Relaxed surfaces of Ti8O13 (R-3)

Miller indices refer to the conventional cell with roughly a = 7.7 Å, c = 14.0 Å. A slab's termination, or an adsorbate's site, needn't be the most stable one. Unless it was free, the lattice is the bulk crystal's, which may come from another functional.

A (11-23) slab (78 O and 48 Ti atoms, net moment 2 μB), relaxed in r2SCAN+U with the first 42 atoms held:
126
Lattice="13.0699 0 0 -4.7821 12.831 0 0 0 23.1509" pbc="T T F"
O -0.909 12.677 6.106
O 5.661 12.792 6.149
O 6.466 1.33 6.334
O 2.58 2.435 6.291
O -0.12 1.181 6.356
O 9.236 2.48 6.486
Ti 4.357 1.793 6.565
Ti 10.975 1.77 6.693
O -1.143 3.409 6.661
O 5.32 3.569 6.759
O 1.026 4.772 6.833
Ti 0.89 2.758 6.861
Ti 7.484 2.793 6.921
O 7.499 4.82 6.883
O 3.966 6.293 6.917
O 10.422 6.343 6.862
O -1.118 9.877 7.196
O 5.393 9.914 7.201
Ti -0.904 5.277 7.337
Ti 5.583 5.253 7.327
Ti 2.002 6.309 7.327
Ti 8.56 6.357 7.31
O -0.06 7.265 7.419
O 6.459 7.261 7.413
Ti -2.031 8.174 7.394
Ti 4.497 8.201 7.395
O 2.483 8.422 7.466
O 9.008 8.478 7.491
Ti 0.743 9.293 7.593
Ti 7.287 9.33 7.602
Ti -0.971 11.893 7.621
Ti 5.516 11.898 7.651
Ti 0.277 0.239 8.024
Ti 6.722 0.264 8.006
O 0.968 11.269 7.966
O 7.456 11.307 7.969
O -2.789 12.224 8.224
O 3.734 12.247 8.199
O 4.681 0.835 8.293
O 11.157 0.968 8.341
O 0.892 2.124 8.569
O 7.415 2.131 8.596
O 5.619 5.16 9.114
O -0.91 5.166 9.151
O 1.785 6.536 9.301
O 8.313 6.55 9.286
O 4.54 7.883 9.334
O -1.987 7.906 9.351
Ti -0.298 7.082 9.545
Ti 6.255 7.096 9.535
O 0.613 8.928 9.556
O 7.114 8.942 9.563
Ti 2.661 8.381 9.694
Ti 9.193 8.382 9.685
O 5.716 11.795 9.917
O -3.742 10.271 10.014
O 2.817 10.264 10.031
O -0.81 11.75 9.965
Ti 0.874 10.831 10.087
Ti 7.399 10.837 10.102
Ti -2.76 11.89 10.26
Ti 3.766 11.915 10.282
O -4.781 12.829 10.336
O 1.753 12.823 10.338
Ti 4.526 0.9 10.389
Ti 11.056 0.936 10.421
Ti 0.896 1.99 10.582
Ti 7.413 1.99 10.608
O 2.572 1.027 10.749
O 9.105 1.068 10.732
O 5.479 2.556 10.651
O 12.035 2.553 10.671
Ti -0.892 4.441 11.019
Ti 5.637 4.435 10.997
O 1.185 3.885 11.125
O 7.69 3.889 11.134
Ti 2.046 5.731 11.166
Ti 8.599 5.737 11.156
O 10.287 4.907 11.35
O 3.76 4.948 11.357
O -0.012 6.274 11.418
O 6.52 6.282 11.391
O 2.683 7.671 11.587
O 9.221 7.651 11.553
O 0.819 10.642 12.088
O 7.404 10.706 12.115
O -2.873 11.853 12.343
O 3.651 11.968 12.371
O 4.539 0.583 12.454
O 11.09 0.603 12.466
O 0.837 1.516 12.702
O 7.336 1.538 12.721
Ti 1.617 12.553 12.682
Ti 8.04 12.586 12.66
Ti 2.806 0.905 13.01
Ti 9.28 0.904 13.043
Ti 1.017 3.473 13.083
Ti 7.561 3.518 13.096
O -0.702 4.335 13.206
O 5.814 4.39 13.201
Ti 3.796 4.618 13.296
Ti 10.336 4.631 13.305
O 8.363 5.537 13.279
O 1.849 5.566 13.283
Ti -0.25 6.452 13.399
Ti 6.296 6.503 13.36
Ti 9.212 7.533 13.369
Ti 2.729 7.584 13.372
O 2.91 2.912 13.481
O 9.417 2.921 13.494
O -2.114 6.46 13.843
O 4.334 6.536 13.779
O 0.823 7.988 13.831
O 7.278 8.029 13.843
Ti 0.768 10.012 13.751
Ti 7.434 10.05 13.821
O 2.993 9.29 13.932
O 9.426 9.403 14.045
Ti -2.686 11.062 13.998
Ti 4.007 11.005 14.094
O -0.974 10.288 14.199
O 1.7 11.548 14.29
O 8.422 11.641 14.33
O 5.759 10.339 14.434
O 2.659 0.007 14.528
O 9.212 0.067 14.559

A (11-23) slab with H added as an adsorbate (1 H, 78 O and 48 Ti atoms, net moment 1 μB), relaxed in r2SCAN+U with the first 42 atoms held:
127
Lattice="13.0699 0 0 -4.7821 12.831 0 0 0 23.1509" pbc="T T F"
O -0.909 12.677 6.106
O 5.661 12.792 6.149
O 6.466 1.33 6.334
O 2.58 2.435 6.291
O -0.12 1.181 6.356
O 9.236 2.48 6.486
Ti 4.357 1.793 6.565
Ti 10.975 1.77 6.693
O -1.143 3.409 6.661
O 5.32 3.569 6.759
O 1.026 4.772 6.833
Ti 0.89 2.758 6.861
Ti 7.484 2.793 6.921
O 7.499 4.82 6.883
O 3.966 6.293 6.917
O 10.422 6.343 6.862
O -1.118 9.877 7.196
O 5.393 9.914 7.201
Ti -0.904 5.277 7.337
Ti 5.583 5.253 7.327
Ti 2.002 6.309 7.327
Ti 8.56 6.357 7.31
O -0.06 7.265 7.419
O 6.459 7.261 7.413
Ti -2.031 8.174 7.394
Ti 4.497 8.201 7.395
O 2.483 8.422 7.466
O 9.008 8.478 7.491
Ti 0.743 9.293 7.593
Ti 7.287 9.33 7.602
Ti -0.971 11.893 7.621
Ti 5.516 11.898 7.651
Ti 0.277 0.239 8.024
Ti 6.722 0.264 8.006
O 0.968 11.269 7.966
O 7.456 11.307 7.969
O -2.789 12.224 8.224
O 3.734 12.247 8.199
O 4.681 0.835 8.293
O 11.157 0.968 8.341
O 0.892 2.124 8.569
O 7.415 2.131 8.596
O 5.619 5.162 9.111
O -0.918 5.168 9.152
O 1.777 6.535 9.294
O 8.311 6.553 9.287
O 4.551 7.906 9.337
O -1.992 7.913 9.352
Ti -0.303 7.084 9.545
Ti 6.248 7.098 9.54
O 0.6 8.929 9.562
O 7.119 8.947 9.564
Ti 2.656 8.369 9.683
Ti 9.189 8.381 9.691
O 5.718 11.791 9.909
O -3.731 10.283 10.037
O 2.814 10.264 10.002
O -0.814 11.776 10.007
Ti 0.865 10.816 10.098
Ti 7.405 10.841 10.091
O 0.005 0.019 10.308
Ti -2.777 11.906 10.3
Ti 3.763 11.894 10.251
O 1.758 12.819 10.329
Ti 4.54 0.908 10.363
Ti 11.056 0.929 10.429
Ti 0.852 2.03 10.566
Ti 7.42 1.984 10.606
O 5.477 2.547 10.633
O 12.003 2.565 10.672
O 9.104 1.039 10.773
O 2.578 1.092 10.774
Ti 5.629 4.434 11.001
Ti -0.91 4.471 11.033
O 1.152 3.905 11.123
O 7.689 3.874 11.127
Ti 8.576 5.734 11.156
Ti 2.045 5.754 11.17
O 3.748 4.939 11.328
O 10.263 4.908 11.358
O -0.03 6.29 11.419
O 6.507 6.261 11.393
O 9.183 7.648 11.554
O 2.668 7.666 11.558
O 0.89 10.695 12.116
O 7.421 10.696 12.097
O 3.652 11.857 12.346
O -2.921 12.033 12.408
O 4.547 0.597 12.463
O 11.08 0.587 12.476
Ti 1.524 12.567 12.646
O 7.355 1.514 12.71
O 0.803 1.565 12.699
Ti 8.058 12.58 12.691
Ti 2.739 0.97 12.854
Ti 9.292 0.95 13.046
Ti 1.002 3.526 13.088
Ti 7.547 3.508 13.092
O 5.799 4.317 13.175
O -0.728 4.352 13.218
Ti 3.79 4.646 13.279
Ti 10.324 4.657 13.315
O 1.818 5.536 13.289
O 8.332 5.514 13.29
O 2.901 2.894 13.426
Ti -0.262 6.51 13.407
Ti 6.267 6.487 13.383
Ti 2.664 7.543 13.378
Ti 9.151 7.509 13.372
O 9.425 2.9 13.501
O -2.147 6.478 13.84
O 4.392 6.455 13.84
Ti 0.874 10.06 13.824
Ti 7.383 10.061 13.789
O 7.22 8.041 13.853
O 0.742 8.05 13.883
O 2.895 9.425 14.036
O 9.354 9.353 14.049
Ti 3.878 11.052 14.003
Ti -2.641 10.922 14.094
O 5.584 10.392 14.228
O 1.847 11.647 14.339
O 8.335 11.621 14.343
O -0.83 10.401 14.383
O 9.14 0.055 14.542
O 2.691 0.126 14.603
H 3.444 0.252 15.187

A (11-23) slab with H added as an adsorbate (1 H, 78 O and 48 Ti atoms, net moment 1 μB), relaxed in r2SCAN+U with the first 42 atoms held:
127
Lattice="13.0699 0 0 -4.7821 12.831 0 0 0 23.1509" pbc="T T F"
O -0.909 12.677 6.106
O 5.661 12.792 6.149
O 6.466 1.33 6.334
O 2.58 2.435 6.291
O -0.12 1.181 6.356
O 9.236 2.48 6.486
Ti 4.357 1.793 6.565
Ti 10.975 1.77 6.693
O -1.143 3.409 6.661
O 5.32 3.569 6.759
O 1.026 4.772 6.833
Ti 0.89 2.758 6.861
Ti 7.484 2.793 6.921
O 7.499 4.82 6.883
O 3.966 6.293 6.917
O 10.422 6.343 6.862
O -1.118 9.877 7.196
O 5.393 9.914 7.201
Ti -0.904 5.277 7.337
Ti 5.583 5.253 7.327
Ti 2.002 6.309 7.327
Ti 8.56 6.357 7.31
O -0.06 7.265 7.419
O 6.459 7.261 7.413
Ti -2.031 8.174 7.394
Ti 4.497 8.201 7.395
O 2.483 8.422 7.466
O 9.008 8.478 7.491
Ti 0.743 9.293 7.593
Ti 7.287 9.33 7.602
Ti -0.971 11.893 7.621
Ti 5.516 11.898 7.651
Ti 0.277 0.239 8.024
Ti 6.722 0.264 8.006
O 0.968 11.269 7.966
O 7.456 11.307 7.969
O -2.789 12.224 8.224
O 3.734 12.247 8.199
O 4.681 0.835 8.293
O 11.157 0.968 8.341
O 0.892 2.124 8.569
O 7.415 2.131 8.596
O 5.619 5.16 9.112
O -0.914 5.165 9.153
O 1.784 6.532 9.294
O 8.315 6.559 9.292
O 4.555 7.899 9.335
O -1.992 7.904 9.351
Ti -0.297 7.081 9.545
Ti 6.253 7.093 9.537
O 0.606 8.925 9.561
O 7.116 8.944 9.563
Ti 2.663 8.371 9.68
Ti 9.193 8.394 9.685
O 5.715 11.792 9.905
O -3.745 10.287 10.033
O 2.822 10.264 10.005
O -0.81 11.758 10
Ti 0.87 10.816 10.099
Ti 7.398 10.837 10.081
O -0.007 0.024 10.314
Ti -2.772 11.918 10.304
Ti 3.763 11.9 10.25
Ti 4.525 0.899 10.377
Ti 11.067 0.94 10.425
O 1.762 12.817 10.351
Ti 0.905 2.033 10.567
Ti 7.422 1.987 10.608
O 5.49 2.542 10.646
O 2.567 1.047 10.733
O 12.02 2.565 10.679
O 9.113 1.05 10.772
Ti 5.639 4.426 10.998
Ti -0.898 4.463 11.032
O 1.168 3.906 11.127
O 7.708 3.886 11.129
Ti 2.064 5.749 11.166
Ti 8.588 5.753 11.168
O 3.762 4.926 11.35
O 10.28 4.936 11.365
O -0.012 6.289 11.417
O 6.511 6.264 11.395
O 2.695 7.659 11.552
O 9.193 7.68 11.569
O 0.905 10.683 12.121
O 7.376 10.697 12.109
O 3.67 11.869 12.346
O -3.012 11.969 12.406
O 4.538 0.583 12.46
O 11.077 0.568 12.466
Ti 8.098 12.62 12.58
O 7.371 1.522 12.718
O 0.821 1.568 12.695
Ti 1.486 12.582 12.654
Ti 2.732 0.927 13.044
Ti 9.303 0.957 13.033
Ti 1.021 3.536 13.096
Ti 7.567 3.509 13.09
O 5.823 4.325 13.176
O -0.718 4.372 13.225
Ti 3.8 4.623 13.302
Ti 10.338 4.684 13.318
O 1.84 5.537 13.289
O 8.351 5.559 13.296
Ti -0.245 6.516 13.398
Ti 6.274 6.456 13.376
Ti 2.696 7.527 13.369
Ti 9.175 7.607 13.38
O 2.89 2.914 13.505
O 9.447 2.92 13.49
O -2.141 6.522 13.82
O 7.213 8.059 13.832
Ti 0.937 10.032 13.817
Ti 7.298 9.995 13.762
O 4.419 6.446 13.853
O 0.788 8.031 13.884
O 2.939 9.411 14.015
Ti 3.853 11.079 13.999
O 9.29 9.518 14.065
Ti -2.489 10.975 14.102
O 5.578 10.373 14.276
O 1.897 11.638 14.336
O -0.763 10.309 14.412
O 2.666 0.066 14.549
O 9.185 0.06 14.54
O 8.046 11.787 14.456
H 7.645 12.26 15.189

A (11-23) slab with H added as an adsorbate (1 H, 78 O and 48 Ti atoms, net moment 1 μB), relaxed in r2SCAN+U with the first 42 atoms held:
127
Lattice="13.0699 0 0 -4.7821 12.831 0 0 0 23.1509" pbc="T T F"
O -0.909 12.677 6.106
O 5.661 12.792 6.149
O 6.466 1.33 6.334
O 2.58 2.435 6.291
O -0.12 1.181 6.356
O 9.236 2.48 6.486
Ti 4.357 1.793 6.565
Ti 10.975 1.77 6.693
O -1.143 3.409 6.661
O 5.32 3.569 6.759
O 1.026 4.772 6.833
Ti 0.89 2.758 6.861
Ti 7.484 2.793 6.921
O 7.499 4.82 6.883
O 3.966 6.293 6.917
O 10.422 6.343 6.862
O -1.118 9.877 7.196
O 5.393 9.914 7.201
Ti -0.904 5.277 7.337
Ti 5.583 5.253 7.327
Ti 2.002 6.309 7.327
Ti 8.56 6.357 7.31
O -0.06 7.265 7.419
O 6.459 7.261 7.413
Ti -2.031 8.174 7.394
Ti 4.497 8.201 7.395
O 2.483 8.422 7.466
O 9.008 8.478 7.491
Ti 0.743 9.293 7.593
Ti 7.287 9.33 7.602
Ti -0.971 11.893 7.621
Ti 5.516 11.898 7.651
Ti 0.277 0.239 8.024
Ti 6.722 0.264 8.006
O 0.968 11.269 7.966
O 7.456 11.307 7.969
O -2.789 12.224 8.224
O 3.734 12.247 8.199
O 4.681 0.835 8.293
O 11.157 0.968 8.341
O 0.892 2.124 8.569
O 7.415 2.131 8.596
O 5.623 5.166 9.113
O -0.912 5.161 9.153
O 1.783 6.529 9.295
O 8.317 6.558 9.293
O 4.555 7.902 9.337
O -1.99 7.903 9.352
Ti -0.301 7.078 9.546
Ti 6.259 7.103 9.545
O 0.604 8.924 9.56
O 7.121 8.953 9.571
Ti 2.661 8.363 9.681
Ti 9.19 8.39 9.692
O 5.711 11.795 9.9
O -3.738 10.283 10.025
O 2.824 10.259 9.999
O -0.801 11.76 9.988
Ti 0.881 10.818 10.074
Ti 7.405 10.855 10.125
Ti 3.764 11.896 10.249
O -0.005 0.026 10.296
Ti -2.748 11.894 10.271
O 1.756 12.82 10.336
Ti 4.527 0.91 10.374
Ti 11.027 0.949 10.42
Ti 0.892 2 10.57
Ti 7.408 1.993 10.604
O 5.477 2.553 10.642
O 9.093 1.046 10.75
O 12.042 2.555 10.687
O 2.575 1.038 10.773
Ti -0.888 4.445 11.028
Ti 5.643 4.443 11.001
O 1.185 3.885 11.121
O 7.704 3.886 11.121
Ti 2.059 5.739 11.165
Ti 8.598 5.746 11.168
O 3.76 4.927 11.358
O 10.289 4.917 11.358
O -0.01 6.272 11.419
O 6.521 6.269 11.403
O 2.674 7.656 11.559
O 9.207 7.669 11.575
O 0.927 10.685 12.096
O 7.46 10.874 12.137
O -2.836 11.864 12.373
O 3.647 11.878 12.352
O 4.554 0.595 12.472
O 11.036 0.633 12.462
Ti 1.517 12.582 12.647
Ti 8.099 12.616 12.586
O 0.85 1.508 12.716
O 7.348 1.522 12.704
Ti 2.786 0.941 13.046
Ti 9.297 0.941 13.044
Ti 1.027 3.511 13.082
Ti 7.565 3.507 13.084
O -0.708 4.329 13.219
O 5.822 4.328 13.185
Ti 3.804 4.637 13.309
Ti 10.343 4.642 13.311
O 1.828 5.519 13.29
O 8.377 5.521 13.282
Ti -0.241 6.486 13.403
Ti 6.283 6.454 13.401
Ti 2.666 7.527 13.374
Ti 9.219 7.556 13.39
O 2.906 2.891 13.505
O 9.428 2.906 13.505
Ti 0.917 10.038 13.775
O -2.12 6.469 13.851
O 4.397 6.451 13.851
O 0.743 8.038 13.887
O 7.286 7.952 13.938
Ti 7.321 9.943 13.864
O 2.859 9.422 14.008
O 9.386 9.505 14.045
Ti -2.567 11.04 14.012
Ti 3.86 11.073 14.012
O -0.919 10.356 14.21
O 5.509 10.356 14.251
O 1.816 11.626 14.341
O 8.318 11.804 14.47
O 2.633 0.036 14.563
O 9.142 0.046 14.558
H 8.046 12.268 15.265

A (11-23) slab with H added as an adsorbate (1 H, 78 O and 48 Ti atoms, net moment 1 μB), relaxed in r2SCAN+U with the first 42 atoms held:
127
Lattice="13.0699 0 0 -4.7821 12.831 0 0 0 23.1509" pbc="T T F"
O -0.909 12.677 6.106
O 5.661 12.792 6.149
O 6.466 1.33 6.334
O 2.58 2.435 6.291
O -0.12 1.181 6.356
O 9.236 2.48 6.486
Ti 4.357 1.793 6.565
Ti 10.975 1.77 6.693
O -1.143 3.409 6.661
O 5.32 3.569 6.759
O 1.026 4.772 6.833
Ti 0.89 2.758 6.861
Ti 7.484 2.793 6.921
O 7.499 4.82 6.883
O 3.966 6.293 6.917
O 10.422 6.343 6.862
O -1.118 9.877 7.196
O 5.393 9.914 7.201
Ti -0.904 5.277 7.337
Ti 5.583 5.253 7.327
Ti 2.002 6.309 7.327
Ti 8.56 6.357 7.31
O -0.06 7.265 7.419
O 6.459 7.261 7.413
Ti -2.031 8.174 7.394
Ti 4.497 8.201 7.395
O 2.483 8.422 7.466
O 9.008 8.478 7.491
Ti 0.743 9.293 7.593
Ti 7.287 9.33 7.602
Ti -0.971 11.893 7.621
Ti 5.516 11.898 7.651
Ti 0.277 0.239 8.024
Ti 6.722 0.264 8.006
O 0.968 11.269 7.966
O 7.456 11.307 7.969
O -2.789 12.224 8.224
O 3.734 12.247 8.199
O 4.681 0.835 8.293
O 11.157 0.968 8.341
O 0.892 2.124 8.569
O 7.415 2.131 8.596
O 5.616 5.163 9.113
O -0.914 5.165 9.151
O 1.78 6.533 9.297
O 8.31 6.553 9.286
O 4.55 7.901 9.337
O -1.992 7.905 9.351
Ti -0.301 7.079 9.544
Ti 6.249 7.095 9.537
O 0.601 8.926 9.56
O 7.117 8.945 9.562
Ti 2.657 8.37 9.682
Ti 9.19 8.381 9.679
O 5.718 11.788 9.923
O -3.735 10.275 10.017
O 2.816 10.266 9.993
O -0.808 11.762 9.978
Ti 0.869 10.817 10.083
Ti 7.406 10.836 10.083
Ti -2.759 11.899 10.268
Ti 3.758 11.901 10.257
O -4.775 12.829 10.337
O 1.752 12.82 10.344
Ti 4.517 0.919 10.364
Ti 11.068 0.925 10.449
Ti 0.892 2.015 10.577
Ti 7.409 1.99 10.62
O 5.471 2.559 10.624
O 12.019 2.561 10.663
O 2.567 1.044 10.755
O 9.096 1.035 10.82
Ti 5.63 4.44 11.007
Ti -0.904 4.45 11.028
O 1.169 3.895 11.136
O 7.692 3.886 11.137
Ti 8.584 5.741 11.159
Ti 2.047 5.754 11.174
O 10.278 4.933 11.347
O 3.753 4.954 11.363
O -0.023 6.282 11.415
O 6.51 6.279 11.394
O 2.657 7.677 11.568
O 9.178 7.669 11.557
O 0.878 10.677 12.107
O 7.444 10.674 12.117
O 3.576 11.792 12.347
O 4.526 0.608 12.449
O -2.862 11.877 12.358
O 11.157 0.563 12.463
Ti 1.488 12.602 12.62
O 0.851 1.546 12.698
O 7.257 1.538 12.72
Ti 8.035 12.604 12.652
Ti 2.759 0.991 13.023
Ti 9.246 0.935 13.056
Ti 1.012 3.529 13.102
Ti 7.561 3.497 13.104
O -0.725 4.361 13.213
O 5.812 4.356 13.179
Ti 3.805 4.677 13.314
Ti 10.32 4.659 13.31
O 1.82 5.551 13.304
O 8.339 5.572 13.289
Ti -0.279 6.498 13.389
Ti 6.309 6.474 13.377
Ti 2.64 7.548 13.382
Ti 9.179 7.543 13.365
O 2.907 2.929 13.495
O 9.414 2.987 13.542
O -2.15 6.509 13.833
O 4.425 6.513 13.835
Ti 0.823 10.029 13.789
Ti 7.546 10.041 13.784
O 0.696 8.06 13.859
O 7.265 8.058 13.922
O 9.433 9.442 13.988
Ti -2.636 11.123 14.015
Ti 3.682 11.144 14.035
O 2.848 9.393 14.115
O -0.945 10.404 14.247
O 5.539 10.191 14.329
O 1.782 11.631 14.336
O 8.391 11.636 14.361
O 2.615 0.084 14.54
H 5.277 9.274 14.492
O 4.344 12.752 14.609

A (11-23) slab with H added as an adsorbate (1 H, 78 O and 48 Ti atoms, net moment 1 μB), relaxed in r2SCAN+U with the first 42 atoms held:
127
Lattice="13.0699 0 0 -4.7821 12.831 0 0 0 23.1509" pbc="T T F"
O -0.909 12.677 6.106
O 5.661 12.792 6.149
O 6.466 1.33 6.334
O 2.58 2.435 6.291
O -0.12 1.181 6.356
O 9.236 2.48 6.486
Ti 4.357 1.793 6.565
Ti 10.975 1.77 6.693
O -1.143 3.409 6.661
O 5.32 3.569 6.759
O 1.026 4.772 6.833
Ti 0.89 2.758 6.861
Ti 7.484 2.793 6.921
O 7.499 4.82 6.883
O 3.966 6.293 6.917
O 10.422 6.343 6.862
O -1.118 9.877 7.196
O 5.393 9.914 7.201
Ti -0.904 5.277 7.337
Ti 5.583 5.253 7.327
Ti 2.002 6.309 7.327
Ti 8.56 6.357 7.31
O -0.06 7.265 7.419
O 6.459 7.261 7.413
Ti -2.031 8.174 7.394
Ti 4.497 8.201 7.395
O 2.483 8.422 7.466
O 9.008 8.478 7.491
Ti 0.743 9.293 7.593
Ti 7.287 9.33 7.602
Ti -0.971 11.893 7.621
Ti 5.516 11.898 7.651
Ti 0.277 0.239 8.024
Ti 6.722 0.264 8.006
O 0.968 11.269 7.966
O 7.456 11.307 7.969
O -2.789 12.224 8.224
O 3.734 12.247 8.199
O 4.681 0.835 8.293
O 11.157 0.968 8.341
O 0.892 2.124 8.569
O 7.415 2.131 8.596
O 5.621 5.167 9.114
O -0.915 5.163 9.151
O 1.782 6.53 9.295
O 8.313 6.553 9.289
O 4.554 7.902 9.339
O -1.992 7.908 9.351
Ti -0.306 7.079 9.546
Ti 6.259 7.102 9.548
O 0.603 8.923 9.56
O 7.12 8.955 9.573
Ti 2.66 8.364 9.679
Ti 9.187 8.386 9.701
O 5.71 11.792 9.909
O -3.738 10.282 10.043
O 2.815 10.26 10.004
O -0.805 11.767 9.978
Ti 0.865 10.812 10.084
Ti 7.412 10.863 10.121
Ti 3.759 11.892 10.242
O 0.003 0.02 10.286
Ti -2.757 11.905 10.267
O 1.756 12.819 10.337
Ti 4.52 0.918 10.359
Ti 11.055 0.936 10.431
Ti 0.891 2.003 10.569
Ti 7.412 1.986 10.606
O 5.486 2.555 10.634
O 2.575 1.052 10.743
O 12.031 2.554 10.677
O 9.106 1.033 10.795
Ti -0.89 4.446 11.023
Ti 5.638 4.442 11.004
O 1.181 3.892 11.121
O 7.7 3.872 11.129
Ti 2.055 5.747 11.165
Ti 8.594 5.73 11.158
O 3.762 4.949 11.36
O 10.28 4.894 11.358
O -0.02 6.273 11.417
O 6.529 6.262 11.407
O 9.196 7.639 11.561
O 2.664 7.668 11.561
O 0.862 10.687 12.107
O 7.403 10.841 12.147
O 3.598 11.852 12.341
O 4.561 0.631 12.449
O -2.831 11.899 12.353
O 11.075 0.638 12.488
Ti 1.478 12.592 12.614
O 0.837 1.527 12.706
O 7.355 1.508 12.713
Ti 8.123 12.61 12.717
Ti 9.322 0.938 13.024
Ti 2.786 0.975 13.038
Ti 1.029 3.522 13.084
Ti 7.549 3.489 13.089
O -0.713 4.323 13.212
O 5.812 4.324 13.188
Ti 10.337 4.615 13.307
Ti 3.805 4.674 13.315
O 1.818 5.542 13.296
O 8.36 5.488 13.282
Ti -0.262 6.474 13.4
Ti 6.322 6.451 13.415
Ti 2.639 7.537 13.373
Ti 9.215 7.492 13.389
O 2.907 2.928 13.494
O 9.427 2.867 13.504
O 4.42 6.497 13.843
O 0.696 8.053 13.849
Ti 0.805 10.039 13.799
Ti 7.533 9.971 13.798
O -2.137 6.433 13.859
O 9.528 9.396 13.912
O 7.305 7.948 14.028
Ti -2.662 11.087 14.002
Ti 3.69 11.124 14.012
O 2.837 9.405 14.063
O 5.428 10.134 14.304
O -0.905 10.412 14.309
O 1.816 11.65 14.329
H 5.147 9.22 14.438
O 8.495 11.632 14.374
O 2.669 0.094 14.534
O 4.415 12.808 14.531

A (11-23) slab with H added as an adsorbate (1 H, 78 O and 48 Ti atoms, net moment 1 μB), relaxed in r2SCAN+U with the first 42 atoms held:
127
Lattice="13.0699 0 0 -4.7821 12.831 0 0 0 23.1509" pbc="T T F"
O -0.909 12.677 6.106
O 5.661 12.792 6.149
O 6.466 1.33 6.334
O 2.58 2.435 6.291
O -0.12 1.181 6.356
O 9.236 2.48 6.486
Ti 4.357 1.793 6.565
Ti 10.975 1.77 6.693
O -1.143 3.409 6.661
O 5.32 3.569 6.759
O 1.026 4.772 6.833
Ti 0.89 2.758 6.861
Ti 7.484 2.793 6.921
O 7.499 4.82 6.883
O 3.966 6.293 6.917
O 10.422 6.343 6.862
O -1.118 9.877 7.196
O 5.393 9.914 7.201
Ti -0.904 5.277 7.337
Ti 5.583 5.253 7.327
Ti 2.002 6.309 7.327
Ti 8.56 6.357 7.31
O -0.06 7.265 7.419
O 6.459 7.261 7.413
Ti -2.031 8.174 7.394
Ti 4.497 8.201 7.395
O 2.483 8.422 7.466
O 9.008 8.478 7.491
Ti 0.743 9.293 7.593
Ti 7.287 9.33 7.602
Ti -0.971 11.893 7.621
Ti 5.516 11.898 7.651
Ti 0.277 0.239 8.024
Ti 6.722 0.264 8.006
O 0.968 11.269 7.966
O 7.456 11.307 7.969
O -2.789 12.224 8.224
O 3.734 12.247 8.199
O 4.681 0.835 8.293
O 11.157 0.968 8.341
O 0.892 2.124 8.569
O 7.415 2.131 8.596
O 5.624 5.165 9.114
O -0.91 5.161 9.153
O 1.782 6.53 9.294
O 8.308 6.554 9.288
O -1.99 7.902 9.35
O 4.556 7.897 9.336
Ti -0.299 7.079 9.545
Ti 6.257 7.094 9.558
O 0.604 8.925 9.559
O 7.118 8.946 9.564
Ti 2.662 8.37 9.674
Ti 9.192 8.384 9.683
O 5.715 11.795 9.908
O -3.738 10.277 10.013
O 2.822 10.263 9.999
O -0.806 11.761 9.983
Ti 0.874 10.818 10.08
Ti 7.404 10.843 10.077
O -0.002 0.006 10.332
Ti -2.759 11.899 10.27
Ti 3.761 11.901 10.254
O 1.758 12.82 10.337
Ti 4.525 0.91 10.376
Ti 11.054 0.939 10.425
Ti 0.892 2.005 10.581
Ti 7.412 1.991 10.608
O 5.478 2.55 10.636
O 12.025 2.555 10.679
O 2.568 1.035 10.766
O 9.103 1.044 10.777
Ti 5.638 4.442 11.01
Ti -0.891 4.454 11.031
O 1.175 3.89 11.134
O 7.699 3.877 11.137
Ti 2.054 5.748 11.169
Ti 8.593 5.735 11.159
O 3.753 4.934 11.357
O 10.284 4.908 11.357
O -0.015 6.28 11.42
O 6.52 6.262 11.435
O 2.662 7.669 11.55
O 9.211 7.656 11.552
O 0.898 10.691 12.099
O 7.406 10.723 12.087
O -2.903 11.86 12.352
O 3.642 11.866 12.35
O 4.538 0.596 12.467
O 11.073 0.603 12.481
O 0.832 1.53 12.708
O 7.355 1.524 12.716
Ti 1.485 12.582 12.655
Ti 8.03 12.596 12.66
Ti 2.747 0.952 13.037
Ti 9.273 0.959 13.048
Ti 1.023 3.521 13.1
Ti 7.552 3.519 13.109
O 5.802 4.317 13.146
O -0.709 4.35 13.223
Ti 3.808 4.652 13.303
Ti 10.343 4.656 13.313
O 1.841 5.55 13.3
O 8.371 5.53 13.252
Ti -0.251 6.51 13.401
Ti 9.175 7.539 13.361
Ti 2.67 7.564 13.362
O 2.906 2.913 13.492
O 9.43 2.907 13.496
Ti 6.314 6.445 13.492
O -2.134 6.487 13.824
O 4.466 6.532 13.751
O 7.185 8.061 13.752
Ti 0.843 10.069 13.791
Ti 7.362 10.083 13.775
O 0.738 8.067 13.868
O 2.875 9.44 14.011
O 9.359 9.428 14.024
Ti -2.682 11.051 14
Ti 3.859 11.067 14.003
O -0.971 10.383 14.198
O 5.578 10.412 14.221
O 1.805 11.638 14.335
O 8.339 11.645 14.327
O 2.587 0.044 14.533
O 9.115 0.061 14.545
H 6.654 5.8 15.052
